Relaxed point defects in LiNbSSe (P63mc)

Each is one defect in a periodic cell, named by the atoms that it adds and removes. Nearby atoms may have rearranged, and its site needn't be the most stable one. Unless it was free, the lattice is the bulk crystal's, which may come from another functional.

One Nb vacancy (Li18Nb17S18Se18, charge -1, atomic moments summing to 1.6 μB), loosely relaxed in r2SCAN+rVV10:
71
Lattice="10.2849 0 0 5.1425 8.907 0 0 0 13.2586" pbc="T T T"
Li 6.872 0.007 0.007
Li 5.098 2.943 0.015
Li 8.612 2.941 0.001
Li 10.288 5.943 0.007
Li 3.439 5.952 0.007
Li 3.361 0.056 0.132
Li 1.728 2.884 0.125
Li 0.112 0.068 0.15
S 3.494 2.022 1.505
S 6.863 1.994 1.51
S 10.227 2.036 1.517
S 5.159 4.944 1.504
S 8.557 4.938 1.491
S 12.006 4.936 1.528
S 6.872 7.832 1.512
S 10.276 7.932 1.527
S 13.736 7.931 1.524
Nb 5.176 1.049 3.068
Nb 8.558 1.041 3.072
Nb 3.496 3.967 3.069
Nb 6.866 3.966 3.078
Nb 10.223 3.979 3.074
Nb 5.178 6.886 3.071
Nb 8.551 6.864 3.072
Nb 12.009 6.938 3.068
Se 3.41 1.972 4.729
Se 6.853 1.983 4.783
Se 10.272 2.002 4.759
Se 5.146 4.939 4.789
Se 8.558 4.94 4.804
Se 12 4.935 4.752
Se 6.866 7.893 4.753
Se 10.271 7.925 4.751
Se 13.725 7.923 4.755
Li 0.062 0.04 6.518
Li 3.371 0.036 6.536
Li 1.719 2.9 6.537
Li 5.027 2.905 6.541
Li 6.858 0.006 6.633
Li 8.643 2.92 6.579
Li 3.43 5.939 6.639
Li 10.276 5.931 6.64
Li 6.848 6.033 6.573
S 1.715 0.99 8.147
S 5.14 0.989 8.133
S 8.58 0.984 8.134
S 3.426 3.958 8.134
S 6.86 3.961 8.117
S 10.296 3.959 8.135
S 5.143 6.938 8.135
S 8.576 6.938 8.136
S 12.001 6.93 8.131
Nb 3.429 1.978 9.7
Nb 6.855 1.979 9.689
Nb 10.281 1.978 9.7
Nb 5.143 4.945 9.69
Nb 8.568 4.945 9.69
Nb 11.997 4.944 9.697
Nb 6.854 7.912 9.701
Nb 10.281 7.916 9.697
Nb 13.71 7.915 9.698
Se 1.721 0.995 11.404
Se 5.153 0.994 11.4
Se 8.576 0.993 11.401
Se 3.435 3.968 11.4
Se 6.866 3.964 11.399
Se 10.296 3.969 11.401
Se 5.147 6.933 11.401
Se 8.584 6.934 11.401
Se 12.006 6.934 11.406
Li 6.855 5.983 13.257

One Nb vacancy (Li18Nb17S18Se18, charge -5), relaxed in r2SCAN+rVV10:
71
Lattice="10.2849 0 0 5.1425 8.907 0 0 0 13.2586" pbc="T T T"
Li 6.865 0.014 0.137
Li 5.098 2.951 0.117
Li 8.612 2.95 0.12
Li 3.445 5.949 0.133
Li 10.275 5.942 0.128
Li 6.856 5.99 0.117
Li 0.106 0.068 0.269
Li 3.335 0.072 0.279
Li 1.727 2.867 0.277
S 3.486 2.017 1.504
S 6.852 2.005 1.457
S 10.234 2.019 1.501
S 5.159 4.936 1.466
S 8.557 4.943 1.494
S 11.999 4.956 1.503
S 6.86 7.857 1.505
S 10.283 7.918 1.507
S 13.728 7.929 1.503
Nb 5.219 1.011 3.075
Nb 8.514 1.029 3.07
Nb 3.476 4.017 3.069
Nb 6.853 3.958 3.081
Nb 10.259 3.994 3.07
Nb 5.145 6.87 3.072
Nb 8.58 6.895 3.076
Nb 12.007 6.938 3.07
Se 3.429 1.98 4.771
Se 6.852 1.987 4.832
Se 10.293 1.978 4.762
Se 5.146 4.939 4.826
Se 8.565 4.945 4.8
Se 11.993 4.958 4.78
Se 6.858 7.922 4.766
Se 10.289 7.908 4.784
Se 13.712 7.919 4.781
Li 0.082 0.054 6.386
Li 3.355 0.052 6.393
Li 1.733 2.874 6.393
Li 5.054 2.912 6.461
Li 8.663 2.911 6.453
Li 3.434 5.934 6.531
Li 10.276 5.925 6.54
Li 6.856 6.043 6.456
Li 12 8.905 6.535
S 1.714 0.988 8.142
S 5.138 0.985 8.127
S 8.579 0.984 8.129
S 3.42 3.955 8.128
S 6.859 3.958 8.118
S 10.296 3.954 8.129
S 5.142 6.933 8.128
S 8.577 6.936 8.129
S 12.001 6.926 8.123
Nb 3.426 1.975 9.694
Nb 6.853 1.977 9.686
Nb 10.281 1.975 9.695
Nb 5.142 4.942 9.684
Nb 8.567 4.942 9.683
Nb 11.999 4.944 9.691
Nb 6.854 7.91 9.693
Nb 10.284 7.916 9.691
Nb 13.711 7.913 9.691
Se 1.72 0.99 11.401
Se 5.149 0.991 11.397
Se 8.573 0.991 11.398
Se 3.434 3.963 11.397
Se 6.863 3.963 11.39
Se 10.293 3.966 11.395
Se 5.146 6.927 11.396
Se 8.582 6.928 11.394
Se 12.005 6.931 11.405

One Se vacancy (Li18Nb18S18Se17, charge -2), relaxed in r2SCAN+rVV10:
71
Lattice="10.2849 0 0 5.1425 8.907 0 0 0 13.2586" pbc="T T T"
Li 3.45 5.949 0.042
Li 3.435 0.015 0.06
Li 6.862 0.022 0.057
Li 10.288 0.042 0.081
Li 5.159 2.919 0.103
Li 1.73 2.981 0.074
Li 8.557 2.992 0.074
Li 6.844 5.965 0.067
Li 10.292 5.963 0.067
S 3.381 1.954 1.548
S 10.278 2.027 1.48
S 5.145 4.924 1.496
S 8.561 4.998 1.501
S 12.011 4.985 1.497
S 10.285 7.944 1.542
S 13.71 7.92 1.503
S 6.856 7.955 1.532
S 6.912 1.956 1.553
Nb 10.288 3.979 3.011
Nb 8.79 0.921 3.112
Nb 1.521 0.998 3.125
Nb 5.151 1.005 3.096
Nb 3.414 3.966 3.076
Nb 6.894 3.982 3.077
Nb 5.132 6.9 3.074
Nb 12.011 6.944 3.092
Nb 8.569 6.954 3.095
Se 3.334 1.967 4.798
Se 6.964 1.954 4.789
Se 5.142 4.914 4.783
Se 8.609 4.918 4.785
Se 11.959 4.908 4.787
Se 6.799 7.916 4.817
Se 10.28 7.931 4.802
Se 13.751 7.89 4.836
Li 10.272 0.045 6.469
Li 5.152 2.923 6.528
Li 8.585 2.962 6.487
Li 11.979 2.974 6.491
Li 3.416 0.003 6.581
Li 6.858 0.002 6.591
Li 3.421 5.926 6.571
Li 6.846 5.936 6.575
Li 10.281 5.944 6.595
S 1.698 0.998 8.12
S 5.14 0.99 8.129
S 8.582 0.997 8.122
S 10.282 3.943 8.119
S 3.425 3.951 8.121
S 6.855 3.955 8.121
S 5.139 6.935 8.13
S 8.568 6.927 8.129
S 11.999 6.925 8.13
Nb 3.421 1.974 9.688
Nb 6.853 1.976 9.688
Nb 10.277 1.977 9.699
Nb 5.133 4.946 9.683
Nb 8.563 4.939 9.688
Nb 11.992 4.938 9.688
Nb 6.846 7.915 9.688
Nb 10.279 7.914 9.689
Nb 13.711 7.916 9.689
Se 1.718 0.993 11.397
Se 5.144 0.995 11.4
Se 8.571 0.993 11.399
Se 3.434 3.961 11.393
Se 6.853 3.964 11.392
Se 10.286 3.966 11.399
Se 5.146 6.932 11.395
Se 8.572 6.933 11.395
Se 12.001 6.931 11.396

One Se vacancy (Li18Nb18S18Se17, charge -1, atomic moments summing to 0.8 μB), relaxed in r2SCAN+rVV10:
71
Lattice="10.2849 0 0 5.1425 8.907 0 0 0 13.2586" pbc="T T T"
Li 3.443 0.01 0.031
Li 6.854 0.011 0.028
Li 10.287 0.028 0.049
Li 1.721 2.974 0.046
Li 8.559 2.984 0.045
Li 3.452 5.942 0.022
Li 6.855 5.961 0.043
Li 10.293 5.951 0.041
Li 5.15 2.946 0.065
S 3.398 1.962 1.539
S 6.876 1.961 1.533
S 10.272 2.001 1.487
S 5.153 4.938 1.521
S 8.569 4.971 1.51
S 12.014 4.967 1.503
S 10.283 7.927 1.543
S 13.704 7.914 1.508
S 6.863 7.952 1.531
Nb 10.315 3.946 3.034
Nb 1.593 1.033 3.095
Nb 5.146 0.99 3.098
Nb 8.685 0.957 3.071
Nb 3.425 3.957 3.084
Nb 6.889 3.955 3.084
Nb 5.142 6.935 3.079
Nb 8.575 6.941 3.096
Nb 12.005 6.932 3.096
Se 3.356 1.975 4.798
Se 6.931 1.958 4.79
Se 5.149 4.933 4.777
Se 8.611 4.904 4.784
Se 11.976 4.906 4.796
Se 6.815 7.947 4.797
Se 10.279 7.917 4.806
Se 13.741 7.921 4.812
Li 10.27 0.04 6.498
Li 8.566 2.964 6.531
Li 11.985 2.972 6.523
Li 3.42 0.004 6.609
Li 6.852 0.002 6.616
Li 5.145 2.942 6.564
Li 6.85 5.943 6.59
Li 10.283 5.939 6.621
Li 13.709 5.936 6.59
S 1.698 0.998 8.122
S 5.14 0.992 8.132
S 8.583 0.998 8.124
S 10.283 3.944 8.123
S 3.425 3.956 8.126
S 6.854 3.96 8.125
S 5.14 6.935 8.13
S 8.567 6.928 8.13
S 12 6.927 8.132
Nb 3.417 1.976 9.689
Nb 6.853 1.978 9.688
Nb 10.279 1.977 9.701
Nb 5.134 4.945 9.686
Nb 8.564 4.942 9.689
Nb 11.992 4.941 9.689
Nb 6.847 7.916 9.69
Nb 10.278 7.914 9.692
Nb 13.709 7.917 9.691
Se 1.718 0.991 11.398
Se 5.144 0.995 11.396
Se 8.57 0.993 11.399
Se 3.432 3.961 11.393
Se 6.855 3.964 11.393
Se 10.286 3.966 11.398
Se 5.146 6.93 11.394
Se 8.572 6.932 11.395
Se 12.002 6.93 11.396

One S vacancy (Li18Nb18S17Se18, charge -2), loosely relaxed in r2SCAN+rVV10:
71
Lattice="10.2849 0 0 5.1425 8.907 0 0 0 13.2586" pbc="T T T"
Li 3.445 0.012 0.011
Li 6.848 0.011 0.013
Li 5.134 3.011 0.017
Li 10.289 5.922 0.032
Li 6.853 5.953 0.038
Li 13.717 5.981 0.065
Li 10.291 0.278 0.346
Li 8.716 2.847 0.301
Li 11.869 2.847 0.282
S 6.821 1.992 1.446
S 3.441 1.981 1.47
S 8.563 4.925 1.47
S 11.993 4.921 1.467
S 5.146 4.974 1.511
S 10.284 7.908 1.487
S 6.877 7.958 1.48
S 13.701 7.985 1.479
Nb 8.509 1.1 3.04
Nb 10.282 3.864 2.985
Nb 12.007 6.924 3.047
Nb 5.154 7.006 3.044
Nb 1.779 1.027 3.057
Nb 5.148 0.996 3.056
Nb 3.429 3.94 3.052
Nb 6.868 3.913 3.058
Nb 8.577 6.918 3.051
Se 10.286 1.947 4.706
Se 8.597 4.915 4.747
Se 11.972 4.914 4.741
Se 5.141 4.972 4.733
Se 3.442 1.973 4.788
Se 6.827 1.964 4.803
Se 6.869 7.91 4.769
Se 10.283 7.89 4.754
Se 13.695 7.937 4.76
Li 13.705 5.944 6.546
Li 10.268 0.002 6.552
Li 8.589 2.949 6.563
Li 5.135 2.985 6.585
Li 11.97 2.955 6.565
Li 6.853 5.934 6.557
Li 10.283 5.927 6.582
Li 8.571 8.896 6.593
Li 11.998 8.885 6.6
S 1.709 0.989 8.129
S 5.139 0.995 8.13
S 8.569 0.992 8.131
S 3.419 3.964 8.126
S 6.855 3.963 8.127
S 10.281 3.958 8.13
S 5.138 6.93 8.13
S 8.566 6.926 8.129
S 11.997 6.924 8.128
Nb 3.412 1.982 9.694
Nb 6.854 1.983 9.696
Nb 10.277 1.974 9.694
Nb 5.131 4.945 9.694
Nb 8.561 4.942 9.696
Nb 11.989 4.943 9.696
Nb 6.842 7.918 9.698
Nb 10.277 7.915 9.691
Nb 13.707 7.918 9.698
Se 1.703 1.002 11.413
Se 5.14 0.999 11.394
Se 8.581 1.003 11.413
Se 10.285 3.949 11.412
Se 3.423 3.965 11.4
Se 6.859 3.965 11.396
Se 5.142 6.935 11.403
Se 8.572 6.933 11.397
Se 11.999 6.932 11.4

One S vacancy (Li18Nb18S17Se18, charge -4), loosely relaxed in r2SCAN+rVV10:
71
Lattice="10.2849 0 0 5.1425 8.907 0 0 0 13.2586" pbc="T T T"
Li 3.438 0.017 0.023
Li 5.153 3.016 0.036
Li 6.875 5.938 0.038
Li 10.306 5.931 0.033
Li 3.464 5.938 0.051
Li 10.268 0.22 0.356
Li 8.829 2.803 0.438
Li 11.765 2.825 0.424
S 6.841 1.952 1.425
S 6.878 7.935 1.442
S 13.669 7.937 1.439
S 3.442 1.991 1.456
S 8.594 4.944 1.468
S 12.003 4.949 1.458
S 5.171 4.972 1.528
S 10.277 7.911 1.481
Nb 1.74 0.997 3.002
Nb 8.528 0.995 3.014
Nb 10.318 4.003 3.043
Nb 8.562 6.938 3.049
Nb 5.13 7.062 3.041
Nb 5.147 0.999 3.052
Nb 6.942 3.879 3.051
Nb 3.396 3.959 3.053
Nb 11.995 6.926 3.056
Se 10.275 1.976 4.662
Se 5.167 4.979 4.698
Se 3.419 1.991 4.785
Se 6.842 1.955 4.805
Se 8.574 4.968 4.784
Se 12.005 4.957 4.801
Se 6.862 7.938 4.769
Se 10.268 7.913 4.763
Se 13.68 7.937 4.79
Li 10.274 0.027 6.549
Li 8.599 2.949 6.535
Li 11.957 2.94 6.542
Li 5.129 2.984 6.543
Li 3.445 5.938 6.545
Li 3.422 0.001 6.583
Li 6.846 5.934 6.552
Li 10.271 5.937 6.592
Li 11.986 8.897 6.601
S 1.701 0.991 8.11
S 5.133 0.993 8.122
S 8.57 0.992 8.122
S 6.853 3.947 8.115
S 10.282 3.949 8.111
S 3.416 3.957 8.118
S 5.135 6.93 8.115
S 8.554 6.921 8.119
S 11.995 6.922 8.115
Nb 3.395 1.974 9.693
Nb 6.855 1.974 9.695
Nb 10.287 1.978 9.696
Nb 5.135 4.942 9.682
Nb 8.567 4.928 9.69
Nb 11.983 4.939 9.693
Nb 6.841 7.939 9.688
Nb 10.269 7.905 9.686
Nb 13.705 7.925 9.688
Se 1.7 1.01 11.444
Se 5.133 0.994 11.395
Se 8.584 1.005 11.436
Se 10.288 3.949 11.429
Se 3.426 3.965 11.394
Se 6.853 3.96 11.395
Se 5.143 6.935 11.398
Se 8.564 6.93 11.397
Se 11.997 6.931 11.392
Li 11.967 8.896 13.257

One S vacancy (Li18Nb18S17Se18, charge -1, atomic moments summing to 0.8 μB), relaxed in r2SCAN+rVV10:
71
Lattice="10.2849 0 0 5.1425 8.907 0 0 0 13.2586" pbc="T T T"
Li 5.144 2.996 0.002
Li 10.292 5.934 0.001
Li 6.861 5.953 0.015
Li 13.723 5.958 0.023
Li 8.694 2.871 0.235
Li 11.891 2.891 0.213
Li 10.274 0.223 0.273
S 3.424 1.988 1.473
S 6.848 1.98 1.467
S 8.59 4.927 1.482
S 11.993 4.928 1.475
S 5.151 4.962 1.5
S 10.279 7.915 1.484
S 13.705 7.949 1.48
S 6.857 7.96 1.488
Nb 1.735 1.04 3.05
Nb 5.143 0.999 3.049
Nb 6.882 3.945 3.047
Nb 10.304 3.91 3.028
Nb 3.427 3.957 3.047
Nb 12.002 6.929 3.046
Nb 5.146 6.969 3.043
Nb 8.541 1.026 3.053
Nb 8.578 6.933 3.051
Se 10.274 1.96 4.715
Se 8.589 4.931 4.748
Se 11.98 4.93 4.749
Se 5.147 4.959 4.736
Se 10.276 7.904 4.749
Se 3.427 1.978 4.77
Se 6.835 1.974 4.778
Se 6.857 7.921 4.76
Se 13.7 7.912 4.766
Li 10.273 0.003 6.585
Li 5.135 2.978 6.605
Li 8.579 2.956 6.591
Li 11.972 2.955 6.593
Li 6.852 5.938 6.589
Li 10.278 5.938 6.609
Li 13.711 5.937 6.589
Li 8.565 8.899 6.612
Li 11.993 8.895 6.614
S 1.711 0.988 8.132
S 5.139 0.993 8.133
S 8.568 0.99 8.134
S 3.421 3.96 8.132
S 6.854 3.961 8.133
S 10.28 3.96 8.132
S 5.139 6.93 8.135
S 8.565 6.927 8.135
S 11.997 6.927 8.134
Nb 3.415 1.978 9.699
Nb 6.852 1.978 9.7
Nb 10.278 1.977 9.693
Nb 5.132 4.945 9.699
Nb 8.562 4.939 9.7
Nb 11.988 4.94 9.7
Nb 6.844 7.916 9.701
Nb 10.276 7.914 9.695
Nb 13.708 7.916 9.702
Se 1.702 1.001 11.411
Se 5.142 0.996 11.398
Se 8.585 1.002 11.411
Se 10.285 3.95 11.412
Se 3.424 3.963 11.401
Se 6.86 3.963 11.401
Se 5.143 6.935 11.403
Se 8.572 6.932 11.4
Se 11.999 6.932 11.399
Li 6.854 0.005 13.249
Li 3.434 0.012 13.251

One S vacancy (Li18Nb18S17Se18, charge -3, atomic moments summing to 0.9 μB), loosely relaxed in r2SCAN+rVV10:
71
Lattice="10.2849 0 0 5.1425 8.907 0 0 0 13.2586" pbc="T T T"
Li 3.431 0.018 0.022
Li 5.154 3.01 0.036
Li 3.46 5.944 0.049
Li 6.863 5.942 0.029
Li 10.297 5.927 0.03
Li 11.976 8.903 0.004
Li 10.271 0.23 0.37
Li 8.808 2.81 0.436
Li 11.788 2.84 0.397
S 6.841 1.958 1.441
S 13.681 7.94 1.449
S 3.44 1.987 1.464
S 5.166 4.97 1.514
S 8.574 4.951 1.466
S 12.006 4.955 1.464
S 6.874 7.932 1.455
S 10.276 7.911 1.484
Nb 1.743 0.991 3.02
Nb 8.531 0.991 3.031
Nb 6.903 3.895 3.048
Nb 3.424 3.961 3.044
Nb 10.295 3.989 3.02
Nb 5.125 7.021 3.039
Nb 5.149 1.002 3.057
Nb 8.571 6.934 3.056
Nb 12.007 6.932 3.056
Se 10.278 1.977 4.669
Se 5.162 4.973 4.713
Se 3.424 1.991 4.778
Se 6.838 1.964 4.803
Se 12.006 4.946 4.778
Se 8.57 4.954 4.775
Se 6.859 7.926 4.766
Se 10.27 7.91 4.76
Se 13.689 7.928 4.788
Li 10.275 0.026 6.546
Li 11.959 2.943 6.548
Li 5.135 2.986 6.548
Li 8.597 2.954 6.536
Li 3.441 5.936 6.547
Li 3.424 0.001 6.581
Li 6.848 5.936 6.552
Li 10.276 5.933 6.584
Li 11.988 8.898 6.596
S 1.705 0.988 8.124
S 5.138 0.994 8.122
S 8.571 0.997 8.121
S 3.419 3.959 8.114
S 6.857 3.955 8.12
S 10.28 3.954 8.128
S 5.135 6.933 8.125
S 8.56 6.925 8.125
S 11.996 6.925 8.118
Nb 3.412 1.989 9.686
Nb 6.86 1.978 9.696
Nb 10.271 1.97 9.697
Nb 5.13 4.936 9.686
Nb 8.557 4.936 9.696
Nb 11.999 4.941 9.688
Nb 6.837 7.918 9.698
Nb 10.276 7.912 9.683
Nb 13.702 7.933 9.692
Se 1.704 1.003 11.414
Se 5.134 0.994 11.395
Se 8.583 1.006 11.422
Se 10.285 3.949 11.417
Se 3.423 3.962 11.401
Se 6.855 3.959 11.396
Se 5.135 6.933 11.393
Se 8.567 6.931 11.39
Se 11.998 6.932 11.395

One interstitial Nb atom (Li18Nb19S18Se18, charge +1, atomic moments summing to 1.7 μB), loosely relaxed in r2SCAN+rVV10:
73
Lattice="10.2849 0 0 5.1425 8.907 0 0 0 13.2586" pbc="T T T"
Li 6.92 0.075 -0.001
Li 5.262 3.044 0.04
Li 8.599 2.973 0.048
Li 3.523 5.969 0.006
Li 6.871 5.96 0.042
Li 10.531 6.082 0.295
S 10.565 2.077 1.39
S 7.078 8.115 1.394
S 8.715 5.035 1.472
S 13.816 7.977 1.518
S 6.994 2.039 1.552
S 5.262 5.042 1.552
S 12.211 5.06 1.621
S 10.488 8.047 1.621
S 3.766 2.174 1.8
Nb 1.937 1.122 3.087
Nb 8.764 1.063 3.05
Nb 10.441 4.043 3.06
Nb 7.016 4.054 3.071
Nb 8.719 7.027 3.061
Nb 12.147 7.016 3.149
Nb 5.3 7.062 3.052
Nb 5.366 1.064 3.214
Nb 3.603 4.119 3.213
Se 10.443 2.054 4.734
Se 8.706 5.028 4.747
Se 6.999 8.019 4.737
Se 7.087 2.085 4.805
Se 12.08 5.02 4.846
Se 5.348 5.095 4.806
Se 10.387 7.953 4.848
Se 13.882 8.017 4.78
Se 3.586 2.071 4.887
Li 11.94 2.907 6.631
Li 13.608 5.84 6.645
Li 10.237 5.909 6.614
Li 11.871 8.849 6.646
Li 8.49 8.884 6.632
Li 5.071 2.915 6.686
Li 8.503 2.922 6.705
Li 6.786 5.892 6.708
Li 15.291 8.824 6.707
S 1.552 0.896 8.056
S 8.327 0.877 8.126
S 6.667 3.847 8.15
S 10.166 3.919 8.077
S 4.923 6.772 8.125
S 8.478 6.843 8.079
S 4.964 0.902 8.194
S 3.265 3.845 8.193
S 11.849 6.839 8.179
Nb 10.041 1.913 9.572
Nb 8.402 4.848 9.637
Nb 6.679 7.734 9.574
Nb 3.22 1.855 9.714
Nb 6.642 1.89 9.735
Nb 4.959 4.804 9.734
Nb 11.837 4.845 9.726
Nb 10.117 7.823 9.726
Nb 13.534 7.812 9.72
Se 1.363 0.785 11.132
Se 10.056 3.848 11.305
Se 8.361 6.784 11.305
Se 8.417 0.925 11.376
Se 6.721 3.88 11.407
Se 5.009 6.823 11.376
Se 11.831 6.827 11.448
Se 4.877 0.866 11.542
Se 3.191 3.789 11.542
Nb 2.515 1.454 13.187
Li 11.491 3.736 13.187
Li 8.97 8.078 13.196
Li 15.34 8.869 13.229

One interstitial Nb atom (Li18Nb19S18Se18, charge +3, atomic moments summing to 1.7 μB), loosely relaxed in r2SCAN+rVV10:
73
Lattice="10.2849 0 0 5.1425 8.907 0 0 0 13.2586" pbc="T T T"
Li 13.695 5.955 0.002
Nb 3.029 0.22 0.127
Li 7.177 0.256 0.13
Li 10.226 5.556 0.124
S 10.241 2.002 1.521
S 8.486 4.97 1.55
S 10.244 7.943 1.509
S 6.797 2.046 1.557
S 3.442 2.098 1.59
S 5.09 4.977 1.577
S 11.978 4.985 1.559
S 6.759 7.854 1.607
S 13.671 7.918 1.564
Nb 1.724 0.999 3.065
Nb 5.114 1.03 3.118
Nb 8.525 1.033 3.089
Nb 3.391 4.021 3.131
Nb 6.816 3.993 3.123
Nb 10.238 3.988 3.084
Nb 5.074 6.937 3.13
Nb 8.531 6.94 3.115
Nb 11.958 6.961 3.118
Se 10.254 1.995 4.748
Se 3.379 1.998 4.805
Se 6.815 2.001 4.806
Se 5.098 4.967 4.834
Se 8.534 4.966 4.804
Se 11.928 4.969 4.805
Se 6.814 7.942 4.801
Se 10.224 7.945 4.796
Se 13.654 7.96 4.806
Li 8.509 2.996 6.637
Li 3.365 0.027 6.679
Li 6.791 0.018 6.659
Li 10.226 0.024 6.654
Li 5.095 2.976 6.672
Li 11.941 2.998 6.656
Li 6.821 5.96 6.669
Li 10.231 5.973 6.658
Li 13.654 5.966 6.651
S 1.647 1.027 8.145
S 8.512 1.03 8.144
S 3.388 3.987 8.135
S 10.215 3.991 8.146
S 5.098 6.947 8.138
S 11.955 6.951 8.147
S 5.1 1.008 8.165
S 6.817 3.982 8.165
S 8.532 6.953 8.164
Nb 3.369 2.013 9.681
Nb 6.803 2.002 9.711
Nb 10.201 2.023 9.695
Nb 11.947 4.948 9.687
Nb 5.091 4.97 9.707
Nb 8.516 4.974 9.713
Nb 6.798 7.941 9.684
Nb 10.242 7.932 9.698
Nb 13.678 7.951 9.686
Se 1.643 1.04 11.355
Se 8.525 1.019 11.404
Se 3.384 3.98 11.407
Se 6.815 3.986 11.409
Se 10.241 3.995 11.408
Se 12.042 6.905 11.377
Se 5.106 6.965 11.403
Se 5.064 1.049 11.456
Se 8.49 6.978 11.465
Li 10.369 7.885 12.53
Li 10.17 0.024 13.238
Li 5.178 3.093 13.228
Li 11.92 3.057 13.24
Li 6.765 5.854 13.226
Li 8.528 3.003 13.254

One interstitial Nb atom (Li18Nb19S18Se18, charge -1), loosely relaxed in r2SCAN+rVV10:
73
Lattice="10.2849 0 0 5.1425 8.907 0 0 0 13.2586" pbc="T T T"
Li 8.595 2.936 0.045
Li 3.422 5.925 0.013
Li 6.878 5.934 0.012
S 5.152 4.72 1.235
S 13.601 7.978 1.274
S 6.839 1.985 1.419
S 10.389 1.963 1.422
S 8.61 4.937 1.434
S 6.962 7.977 1.352
S 3.455 1.964 1.453
S 11.968 4.955 1.463
S 10.326 7.913 1.473
Nb 5.098 6.849 2.482
Nb 8.681 0.994 2.885
Nb 6.859 4.016 2.946
Nb 1.813 0.996 3.046
Nb 5.182 0.995 3.01
Nb 10.284 3.895 3.006
Nb 3.444 3.99 2.966
Nb 8.571 6.938 2.99
Nb 12.091 6.961 3.047
Se 6.931 2.015 4.634
Se 5.131 5.204 4.589
Nb 4.783 8.073 4.599
Se 3.51 2.065 4.719
Se 8.575 4.941 4.71
Se 11.971 4.875 4.687
Se 10.25 7.899 4.656
Se 10.313 1.865 4.797
Se 7.247 8.07 5.001
Se 12.985 7.715 5.636
Li 5.158 3.078 6.486
Li 1.734 2.967 6.588
Li 8.588 3.047 6.578
Li 6.868 5.995 6.552
Li 10.389 6.028 6.564
Li 6.754 0.582 6.671
Li 3.566 5.754 6.674
Li 3.537 0.034 6.766
Li 10.239 0.111 7.053
S 6.841 3.971 8.136
S 10.292 3.971 8.141
S 1.745 1.032 8.178
S 5.12 1.025 8.207
S 8.529 1.046 8.216
S 3.421 3.945 8.176
S 5.145 6.918 8.172
S 8.581 6.919 8.158
S 11.946 6.888 8.293
Nb 3.415 1.997 9.747
Nb 6.839 2.01 9.742
Nb 10.279 2 9.727
Nb 5.14 4.949 9.725
Nb 8.565 4.944 9.705
Nb 6.854 7.922 9.713
Nb 13.686 7.915 9.733
Nb 11.979 4.93 9.756
Nb 10.259 7.904 9.75
Se 1.706 0.997 11.418
Se 5.136 0.991 11.424
Se 8.572 1.012 11.421
Se 3.432 3.977 11.437
Se 6.866 3.986 11.418
Se 10.266 3.963 11.434
Se 5.147 6.945 11.408
Se 8.554 6.921 11.419
Se 11.991 6.927 11.448
Li 5.162 2.822 13.144
Li 3.501 0.012 13.206
Li 6.799 0.051 13.176
Li 1.778 3.006 13.241
Li 10.293 5.971 13.246
Li 5.16 8.889 13.233

One interstitial Nb atom (Li18Nb19S18Se18, charge -3), loosely relaxed in r2SCAN+rVV10:
73
Lattice="10.2849 0 0 5.1425 8.907 0 0 0 13.2586" pbc="T T T"
Li 0.113 0.079 0.048
Li 8.578 2.97 0.059
Li 12.101 3.229 0.09
Li 6.853 5.956 0.058
Li 10.348 5.985 0.054
Li 8.839 8.875 0.09
Li 12.111 8.87 0.149
Li 13.743 6.072 0.154
S 6.669 2.056 1.219
S 5.113 4.75 1.22
S 10.449 2.108 1.324
S 7.04 8.003 1.312
S 3.436 1.991 1.441
S 8.628 4.986 1.407
S 12.041 5.121 1.588
S 10.451 7.874 1.592
S 13.93 8.045 1.595
Nb 8.474 1.493 2.728
Nb 5.524 6.595 2.732
Nb 6.852 3.959 2.934
Nb 1.788 1.033 3.021
Nb 5.178 1.061 3.012
Nb 3.5 3.965 3.014
Nb 10.258 3.955 3.004
Nb 8.534 6.916 3.006
Nb 12.349 7.137 3.271
Nb 14.708 8.492 3.9
Se 6.878 2.036 4.708
Se 5.202 4.935 4.712
Se 8.572 4.949 4.733
Se 11.993 4.913 4.728
Se 10.246 7.933 4.722
Se 3.465 2.003 4.752
Se 10.29 1.983 4.808
Se 6.854 7.92 4.818
Se 13.325 7.707 5.705
Li 5.16 2.972 6.532
Li 11.983 2.974 6.544
Li 10.359 5.985 6.49
Li 8.572 8.886 6.542
Li 8.573 2.967 6.564
Li 3.533 5.621 6.647
Li 6.861 5.948 6.559
Li 6.614 0.24 6.651
Li 15.364 8.859 6.758
S 6.831 3.94 8.141
S 10.269 3.95 8.142
S 8.557 6.912 8.144
S 1.698 0.979 8.151
S 5.083 0.988 8.186
S 8.54 0.997 8.199
S 3.396 3.907 8.185
S 5.137 6.894 8.194
S 11.928 6.881 8.259
Nb 3.385 1.952 9.733
Nb 6.829 1.97 9.727
Nb 10.263 1.969 9.723
Nb 5.121 4.924 9.723
Nb 8.55 4.931 9.702
Nb 11.953 4.922 9.74
Nb 6.839 7.897 9.723
Nb 10.242 7.887 9.742
Nb 13.678 7.894 9.73
Se 1.692 0.974 11.415
Se 5.126 0.961 11.416
Se 8.555 0.981 11.428
Se 10.255 3.949 11.425
Se 3.397 3.957 11.414
Se 6.856 3.961 11.401
Se 5.127 6.915 11.424
Se 8.549 6.902 11.425
Se 11.987 6.919 11.453
Li 5.015 2.896 13.043
